Relaxed structures from a DFT study of the reaction Br* + H* → HBr(g) (recombinative desorption) at two neighbouring atoms of a step's edge (Si-Br and Si-H) on otherwise H-covered Si(001)-2×1 with unrebonded SB steps

They can include metastable forms and reference structures, such as a clean host or a free molecule. Learned potentials proposed many of the starting structures, and made any amorphous part.

A slab (BrH99Si204), relaxed in r2SCAN+rVV10 with the first 128 atoms held:
304
Lattice="15.3748 0 0 0 30.7495 0 0 0 22.5" pbc="T T F"
H 1.922 0.789 6
H 5.766 0.789 6
H 9.609 0.789 6
H 13.453 0.789 6
H 1.922 3.055 6
H 5.766 3.055 6
H 9.609 3.055 6
H 13.453 3.055 6
H 1.922 4.633 6
H 5.766 4.633 6
H 9.609 4.633 6
H 13.453 4.633 6
H 1.922 6.899 6
H 5.766 6.899 6
H 9.609 6.899 6
H 13.453 6.899 6
H 1.922 8.476 6
H 5.766 8.476 6
H 9.609 8.476 6
H 13.453 8.476 6
H 1.922 10.742 6
H 5.766 10.742 6
H 9.609 10.742 6
H 13.453 10.742 6
H 1.922 12.32 6
H 5.766 12.32 6
H 9.609 12.32 6
H 13.453 12.32 6
H 1.922 14.586 6
H 5.766 14.586 6
H 9.609 14.586 6
H 13.453 14.586 6
H 1.922 16.164 6
H 5.766 16.164 6
H 9.609 16.164 6
H 13.453 16.164 6
H 1.922 18.43 6
H 5.766 18.43 6
H 9.609 18.43 6
H 13.453 18.43 6
H 1.922 20.007 6
H 5.766 20.007 6
H 9.609 20.007 6
H 13.453 20.007 6
H 1.922 22.273 6
H 5.766 22.273 6
H 9.609 22.273 6
H 13.453 22.273 6
H 1.922 23.851 6
H 5.766 23.851 6
H 9.609 23.851 6
H 13.453 23.851 6
H 1.922 26.117 6
H 5.766 26.117 6
H 9.609 26.117 6
H 13.453 26.117 6
H 1.922 27.695 6
H 5.766 27.695 6
H 9.609 27.695 6
H 13.453 27.695 6
H 1.922 29.961 6
H 5.766 29.961 6
H 9.609 29.961 6
H 13.453 29.961 6
Si 1.922 1.922 6.968
Si 5.766 1.922 6.968
Si 9.609 1.922 6.968
Si 13.453 1.922 6.968
Si 1.922 5.766 6.968
Si 5.766 5.766 6.968
Si 9.609 5.766 6.968
Si 13.453 5.766 6.968
Si 1.922 9.609 6.968
Si 5.766 9.609 6.968
Si 9.609 9.609 6.968
Si 13.453 9.609 6.968
Si 1.922 13.453 6.968
Si 5.766 13.453 6.968
Si 9.609 13.453 6.968
Si 13.453 13.453 6.968
Si 1.922 17.297 6.968
Si 5.766 17.297 6.968
Si 9.609 17.297 6.968
Si 13.453 17.297 6.968
Si 1.922 21.14 6.968
Si 5.766 21.14 6.968
Si 9.609 21.14 6.968
Si 13.453 21.14 6.968
Si 1.922 24.984 6.968
Si 5.766 24.984 6.968
Si 9.609 24.984 6.968
Si 13.453 24.984 6.968
Si 1.922 28.828 6.968
Si 5.766 28.828 6.968
Si 9.609 28.828 6.968
Si 13.453 28.828 6.968
Si 0 1.922 8.327
Si 3.844 1.922 8.327
Si 7.687 1.922 8.327
Si 11.531 1.922 8.327
Si 0 5.766 8.327
Si 3.844 5.766 8.327
Si 7.687 5.766 8.327
Si 11.531 5.766 8.327
Si 0 9.609 8.327
Si 3.844 9.609 8.327
Si 7.687 9.609 8.327
Si 11.531 9.609 8.327
Si 0 13.453 8.327
Si 3.844 13.453 8.327
Si 7.687 13.453 8.327
Si 11.531 13.453 8.327
Si 0 17.297 8.327
Si 3.844 17.297 8.327
Si 7.687 17.297 8.327
Si 11.531 17.297 8.327
Si 0 21.14 8.327
Si 3.844 21.14 8.327
Si 7.687 21.14 8.327
Si 11.531 21.14 8.327
Si 0 24.984 8.327
Si 3.844 24.984 8.327
Si 7.687 24.984 8.327
Si 11.531 24.984 8.327
Si 0 28.828 8.327
Si 3.844 28.828 8.327
Si 7.687 28.828 8.327
Si 11.531 28.828 8.327
Si 0 0.002 9.624
Si 3.843 0.001 9.624
Si 7.688 0.001 9.624
Si 11.531 0.001 9.624
Si 0 7.686 9.625
Si 3.844 7.686 9.624
Si 7.687 7.685 9.626
Si 11.53 7.686 9.624
Si 0.001 3.843 9.744
Si 3.838 3.84 9.739
Si 7.688 3.841 9.742
Si 11.535 3.84 9.739
Si 3.866 11.512 9.723
Si 7.671 11.512 9.72
Si 11.541 11.512 9.724
Si 15.356 11.513 9.718
Si 3.861 15.373 9.685
Si 7.668 15.372 9.686
Si 11.551 15.372 9.687
Si 15.354 15.371 9.687
Si 3.876 19.22 9.68
Si 7.653 19.22 9.681
Si 11.568 19.221 9.679
Si 15.342 19.219 9.681
Si 3.864 23.066 9.686
Si 7.667 23.066 9.686
Si 11.553 23.066 9.685
Si 15.356 23.066 9.686
Si 3.861 26.924 9.714
Si 7.67 26.924 9.714
Si 11.549 26.924 9.713
Si 15.358 26.924 9.714
Si 1.922 0.02 10.932
Si 5.765 0.003 10.932
Si 9.609 0.017 10.931
Si 13.453 0.006 10.932
Si 1.922 7.665 10.932
Si 5.764 7.676 10.934
Si 9.61 7.661 10.934
Si 13.452 7.681 10.933
Si 9.613 19.228 10.947
Si 1.921 15.327 10.997
Si 9.608 15.333 10.998
Si 1.922 19.219 10.953
Si 1.922 23.11 10.994
Si 9.611 23.115 10.991
Si 9.61 26.996 11.049
Si 5.758 3.829 11.137
Si 9.617 3.829 11.14
Si 13.454 3.842 11.15
Si 1.923 11.441 11.056
Si 9.6 11.429 11.072
Si 13.449 11.518 11.146
Si 5.764 15.394 11.096
Si 13.452 15.387 11.102
Si 5.763 19.227 11.121
Si 13.455 19.223 11.124
Si 5.765 23.056 11.098
Si 13.455 23.054 11.098
Si 5.765 26.92 11.139
Si 13.454 26.921 11.139
Si 1.922 26.994 11.052
Si 1.921 3.842 11.152
Si 5.774 11.505 11.157
Si 1.922 13.382 12.338
Si 9.614 13.382 12.342
Si 1.922 17.288 12.268
Si 9.615 17.301 12.261
Si 1.923 21.152 12.267
Si 9.611 21.159 12.265
Si 1.923 25.056 12.334
Si 9.611 25.059 12.33
Si 1.922 1.83 12.416
Si 5.764 1.821 12.408
Si 9.611 1.827 12.414
Si 13.453 1.825 12.411
Si 5.753 5.839 12.39
Si 9.621 5.833 12.396
Si 1.921 5.853 12.414
Si 13.453 5.859 12.409
Si 1.924 9.483 12.403
Si 5.775 9.483 12.432
Si 9.599 9.466 12.423
Si 13.45 9.499 12.412
Si 1.922 28.949 12.399
Si 5.765 28.933 12.408
Si 9.609 28.948 12.4
Si 13.453 28.935 12.407
Si 5.753 13.488 12.493
Si 13.447 13.485 12.502
Si 5.761 17.306 12.517
Si 13.455 17.3 12.52
Si 5.765 21.15 12.521
Si 13.455 21.147 12.52
Si 5.766 24.96 12.495
Si 13.455 24.959 12.494
Si -0.001 1.21 13.629
Si 3.844 1.209 13.628
Si 7.687 1.211 13.626
Si 11.532 1.209 13.628
Si 7.686 6.405 13.593
Si -0.001 6.474 13.628
Si 3.846 6.465 13.626
Si 11.53 6.465 13.626
Si 7.687 8.798 13.634
Si 0 8.886 13.625
Si 3.843 8.877 13.631
Si 11.531 8.877 13.632
Si 0.001 29.548 13.624
Si 3.843 29.547 13.624
Si 7.688 29.548 13.623
Si 11.531 29.547 13.624
Si 7.753 13.607 13.747
Si 7.799 17.364 13.743
Si 0.069 13.483 13.771
Si 3.77 13.482 13.779
Si 11.457 13.489 13.786
Si 0.112 17.301 13.761
Si 3.732 17.301 13.762
Si 11.423 17.313 13.758
Si 0.112 21.142 13.761
Si 3.733 21.143 13.761
Si 7.799 21.173 13.757
Si 11.422 21.152 13.759
Si 0.072 24.959 13.768
Si 3.774 24.959 13.768
Si 7.76 24.977 13.765
Si 11.463 24.966 13.765
H 0.085 12.268 14.644
H 3.758 12.262 14.645
H 0.088 26.177 14.639
H 3.756 26.177 14.639
H 7.776 26.204 14.622
H 11.446 26.185 14.632
H 11.45 12.275 14.66
H 3.848 1.737 15.024
H 7.684 1.74 15.022
H 11.533 1.738 15.024
H 15.371 1.738 15.025
H 3.85 5.929 15.019
H 7.683 5.873 14.988
H 11.53 5.928 15.019
H 15.371 5.944 15.023
H 0.008 9.414 15.021
H 3.83 9.401 15.028
H 11.528 9.402 15.029
Si 0.715 15.391 14.997
Si 3.127 15.393 15.001
Si 10.815 15.411 14.999
Si 8.409 15.483 14.987
Si 0.719 19.222 14.979
Si 3.126 19.222 14.979
Si 10.815 19.235 14.977
Si 8.409 19.264 14.977
Si 0.717 23.052 14.996
Si 3.128 23.053 14.996
Si 8.406 23.077 14.996
Si 10.817 23.062 14.995
H 0.008 29.017 15.019
H 3.835 29.016 15.019
H 7.695 29.02 15.019
H 11.524 29.017 15.019
H 7.694 9.177 15.07
Br 7.742 11.963 15.294
H 0.178 15.411 16.39
H 3.662 15.413 16.394
H 7.836 15.441 16.363
H 11.346 15.434 16.394
H 0.181 19.221 16.372
H 3.663 19.221 16.372
H 7.865 19.241 16.367
H 11.352 19.231 16.37
H 0.18 23.033 16.388
H 3.664 23.033 16.389
H 7.868 23.047 16.388
H 11.354 23.041 16.387

A slab (H98Si204), relaxed in r2SCAN+rVV10 with the first 128 atoms held:
302
Lattice="15.3748 0 0 0 30.7495 0 0 0 22.5" pbc="T T F"
H 1.922 0.789 6
H 5.766 0.789 6
H 9.609 0.789 6
H 13.453 0.789 6
H 1.922 3.055 6
H 5.766 3.055 6
H 9.609 3.055 6
H 13.453 3.055 6
H 1.922 4.633 6
H 5.766 4.633 6
H 9.609 4.633 6
H 13.453 4.633 6
H 1.922 6.899 6
H 5.766 6.899 6
H 9.609 6.899 6
H 13.453 6.899 6
H 1.922 8.476 6
H 5.766 8.476 6
H 9.609 8.476 6
H 13.453 8.476 6
H 1.922 10.742 6
H 5.766 10.742 6
H 9.609 10.742 6
H 13.453 10.742 6
H 1.922 12.32 6
H 5.766 12.32 6
H 9.609 12.32 6
H 13.453 12.32 6
H 1.922 14.586 6
H 5.766 14.586 6
H 9.609 14.586 6
H 13.453 14.586 6
H 1.922 16.164 6
H 5.766 16.164 6
H 9.609 16.164 6
H 13.453 16.164 6
H 1.922 18.43 6
H 5.766 18.43 6
H 9.609 18.43 6
H 13.453 18.43 6
H 1.922 20.007 6
H 5.766 20.007 6
H 9.609 20.007 6
H 13.453 20.007 6
H 1.922 22.273 6
H 5.766 22.273 6
H 9.609 22.273 6
H 13.453 22.273 6
H 1.922 23.851 6
H 5.766 23.851 6
H 9.609 23.851 6
H 13.453 23.851 6
H 1.922 26.117 6
H 5.766 26.117 6
H 9.609 26.117 6
H 13.453 26.117 6
H 1.922 27.695 6
H 5.766 27.695 6
H 9.609 27.695 6
H 13.453 27.695 6
H 1.922 29.961 6
H 5.766 29.961 6
H 9.609 29.961 6
H 13.453 29.961 6
Si 1.922 1.922 6.968
Si 5.766 1.922 6.968
Si 9.609 1.922 6.968
Si 13.453 1.922 6.968
Si 1.922 5.766 6.968
Si 5.766 5.766 6.968
Si 9.609 5.766 6.968
Si 13.453 5.766 6.968
Si 1.922 9.609 6.968
Si 5.766 9.609 6.968
Si 9.609 9.609 6.968
Si 13.453 9.609 6.968
Si 1.922 13.453 6.968
Si 5.766 13.453 6.968
Si 9.609 13.453 6.968
Si 13.453 13.453 6.968
Si 1.922 17.297 6.968
Si 5.766 17.297 6.968
Si 9.609 17.297 6.968
Si 13.453 17.297 6.968
Si 1.922 21.14 6.968
Si 5.766 21.14 6.968
Si 9.609 21.14 6.968
Si 13.453 21.14 6.968
Si 1.922 24.984 6.968
Si 5.766 24.984 6.968
Si 9.609 24.984 6.968
Si 13.453 24.984 6.968
Si 1.922 28.828 6.968
Si 5.766 28.828 6.968
Si 9.609 28.828 6.968
Si 13.453 28.828 6.968
Si 0 1.922 8.327
Si 3.844 1.922 8.327
Si 7.687 1.922 8.327
Si 11.531 1.922 8.327
Si 0 5.766 8.327
Si 3.844 5.766 8.327
Si 7.687 5.766 8.327
Si 11.531 5.766 8.327
Si 0 9.609 8.327
Si 3.844 9.609 8.327
Si 7.687 9.609 8.327
Si 11.531 9.609 8.327
Si 0 13.453 8.327
Si 3.844 13.453 8.327
Si 7.687 13.453 8.327
Si 11.531 13.453 8.327
Si 0 17.297 8.327
Si 3.844 17.297 8.327
Si 7.687 17.297 8.327
Si 11.531 17.297 8.327
Si 0 21.14 8.327
Si 3.844 21.14 8.327
Si 7.687 21.14 8.327
Si 11.531 21.14 8.327
Si 0 24.984 8.327
Si 3.844 24.984 8.327
Si 7.687 24.984 8.327
Si 11.531 24.984 8.327
Si 0 28.828 8.327
Si 3.844 28.828 8.327
Si 7.687 28.828 8.327
Si 11.531 28.828 8.327
Si 0 0.002 9.624
Si 3.844 0.002 9.624
Si 7.687 0.002 9.624
Si 11.531 0.002 9.625
Si 0.001 7.686 9.624
Si 3.846 7.686 9.625
Si 7.683 7.685 9.624
Si 11.528 7.685 9.625
Si 0 3.844 9.747
Si 3.843 3.844 9.745
Si 7.688 3.844 9.746
Si 11.53 3.844 9.746
Si 3.868 11.516 9.718
Si 7.651 11.508 9.709
Si 11.538 11.517 9.709
Si 15.366 11.512 9.708
Si 0.002 15.373 9.679
Si 3.879 15.373 9.684
Si 7.673 15.361 9.712
Si 11.549 15.368 9.689
Si 3.878 19.219 9.681
Si 7.647 19.219 9.68
Si 11.563 19.218 9.684
Si 15.343 19.219 9.682
Si 3.863 23.066 9.686
Si 7.665 23.066 9.686
Si 11.55 23.065 9.687
Si 15.354 23.066 9.687
Si 3.86 26.924 9.714
Si 7.669 26.924 9.714
Si 11.548 26.924 9.714
Si 15.358 26.924 9.714
Si 1.922 0.022 10.932
Si 5.765 0.008 10.932
Si 9.609 0.021 10.932
Si 13.453 0.008 10.932
Si 1.923 7.668 10.932
Si 5.765 7.688 10.937
Si 9.605 7.659 10.93
Si 13.452 7.678 10.929
Si 9.603 19.223 10.95
Si 9.593 11.423 11.031
Si 1.936 15.33 10.995
Si 1.923 19.221 10.953
Si 1.921 23.111 10.994
Si 9.607 23.111 10.994
Si 1.924 11.445 11.052
Si 13.452 11.494 11.112
Si 9.642 15.319 11.05
Si 5.767 15.371 11.117
Si 13.461 15.416 11.074
Si 5.762 19.219 11.126
Si 13.454 19.226 11.123
Si 5.764 23.053 11.1
Si 13.452 23.055 11.1
Si 5.765 26.921 11.139
Si 13.453 26.921 11.139
Si 1.922 26.995 11.052
Si 9.608 26.996 11.051
Si 1.922 3.845 11.154
Si 5.765 3.846 11.152
Si 9.609 3.843 11.155
Si 13.452 3.845 11.152
Si 5.761 11.543 11.16
Si 1.926 13.385 12.335
Si 1.926 17.29 12.267
Si 9.597 17.302 12.282
Si 1.921 21.152 12.267
Si 9.604 21.153 12.269
Si 1.921 25.056 12.334
Si 9.606 25.057 12.333
Si 1.922 1.832 12.416
Si 5.765 1.827 12.411
Si 9.609 1.83 12.416
Si 13.452 1.826 12.412
Si 1.923 5.858 12.417
Si 5.765 5.865 12.411
Si 9.604 5.855 12.419
Si 13.451 5.865 12.414
Si 1.925 9.489 12.399
Si 5.767 9.515 12.409
Si 9.594 9.481 12.392
Si 13.453 9.498 12.405
Si 9.406 13.278 12.409
Si 13.491 13.466 12.439
Si 5.765 28.936 12.407
Si 9.609 28.95 12.399
Si 13.453 28.936 12.407
Si 1.922 28.951 12.399
Si 5.831 13.492 12.543
Si 5.769 17.295 12.518
Si 13.454 17.306 12.526
Si 5.764 21.145 12.52
Si 13.452 21.148 12.524
Si 5.763 24.958 12.494
Si 13.452 24.959 12.496
Si 11.391 13.821 13.383
Si -0.001 1.211 13.628
Si 3.845 1.211 13.628
Si 7.686 1.211 13.628
Si 11.531 1.21 13.629
Si -0.001 6.479 13.628
Si 3.845 6.481 13.629
Si 7.683 6.482 13.631
Si 11.528 6.487 13.627
Si 0.003 8.891 13.622
Si 3.847 8.893 13.624
Si 7.682 8.896 13.632
Si 11.522 8.902 13.613
Si 0 29.549 13.624
Si 3.843 29.549 13.624
Si 7.687 29.549 13.624
Si 11.53 29.548 13.624
Si 0.073 13.498 13.777
Si 3.791 13.479 13.755
Si 0.114 17.306 13.759
Si 3.736 17.299 13.761
Si 7.788 17.272 13.777
Si 11.417 17.361 13.758
Si 0.111 21.144 13.761
Si 3.732 21.141 13.76
Si 7.793 21.137 13.763
Si 11.416 21.161 13.759
Si 0.07 24.96 13.768
Si 3.772 24.959 13.768
Si 7.755 24.96 13.767
Si 11.457 24.97 13.766
Si 7.692 13.201 13.99
H 0.053 12.271 14.633
H 3.749 12.271 14.639
H 0.087 26.178 14.639
H 3.755 26.177 14.639
H 7.772 26.177 14.638
H 11.441 26.193 14.629
Si 8.335 15.293 14.937
Si 10.744 15.43 14.933
H 3.847 1.739 15.025
H 7.684 1.738 15.025
H 11.534 1.738 15.026
H 15.371 1.739 15.025
H 7.682 5.942 15.024
H 3.845 5.951 15.025
H 11.534 5.969 15.027
H 15.37 5.953 15.026
H 0.004 9.423 15.016
H 3.83 9.42 15.02
H 7.703 9.422 15.027
H 11.519 9.442 15.006
Si 0.72 15.402 15.002
Si 3.133 15.381 14.988
Si 0.72 19.225 14.979
Si 3.127 19.219 14.978
Si 8.39 19.21 14.98
Si 10.799 19.259 14.997
Si 0.716 23.054 14.997
Si 3.127 23.052 14.995
Si 8.399 23.052 14.994
Si 10.81 23.067 14.996
H 0.008 29.019 15.019
H 3.836 29.019 15.019
H 7.695 29.018 15.019
H 11.523 29.018 15.019
H 11.431 15.257 16.246
H 0.176 15.416 16.391
H 3.658 15.407 16.384
H 7.911 15.433 16.364
H 0.179 19.22 16.371
H 3.661 19.223 16.372
H 7.861 19.231 16.377
H 11.343 19.255 16.387
H 0.179 23.033 16.389
H 3.663 23.033 16.388
H 7.864 23.036 16.388
H 11.348 23.039 16.388
